Relaxed crystal structures

CrNiB (Pnma), no spin, relaxed in r2SCAN:
{"group": "Pnma", "cell": {"a": 5.516, "b": 3.078, "c": 6.321}, "sites": [["Cr", "4c", 0.027, 0.25, 0.1601], ["Ni", "4c", 0.1481, 0.25, 0.5594], ["B", "4c", 0.7682, 0.25, 0.6344]]}

CrNiB (Cmcm), no spin, relaxed in r2SCAN:
{"group": "Cmcm", "cell": {"a": 2.949, "b": 12.571, "c": 2.911}, "sites": [["Cr", "4c", 0, 0.0883, 0.25], ["Ni", "4c", 0, 0.2977, 0.25], ["B", "4c", 0, 0.4619, 0.25]]}

VNiB (Pnma), relaxed in PBEsol:
{"group": "Pnma", "cell": {"a": 5.546, "b": 3.139, "c": 6.418}, "sites": [["V", "4c", 0.0287, 0.25, 0.1729], ["Ni", "4c", 0.1455, 0.25, 0.5592], ["B", "4c", 0.7605, 0.25, 0.6291]]}

Nb4CoSi (P4/mcc), relaxed in r2SCAN:
{"group": "P4/mcc", "cell": {"a": 6.184, "c": 4.999}, "sites": [["Nb", "8m", 0.1519, 0.3324, 0], ["Co", "2a", 0, 0, 0.25], ["Si", "2c", 0.5, 0.5, 0.25]]}

Nb4CoSi (P4/mcc), relaxed in PBEsol:
{"group": "P4/mcc", "cell": {"a": 6.14, "c": 4.966}, "sites": [["Nb", "8m", 0.1518, 0.3331, 0], ["Co", "2a", 0, 0, 0.25], ["Si", "2c", 0.5, 0.5, 0.25]]}

Cu6ZnIn (Pmm2), relaxed in r2SCAN:
{"group": "Pmm2", "cell": {"a": 4.272, "b": 5.356, "c": 4.498}, "sites": [["Cu", "1a", 0, 0, 0], ["Cu", "1d", 0.5, 0.5, 0.3734], ["Cu", "2g", 0, 0.2644, 0.5347], ["Cu", "2h", 0.5, 0.2642, 0.8698], ["Zn", "1b", 0, 0.5, 0.0339], ["In", "1c", 0.5, 0, 0.3701]]}
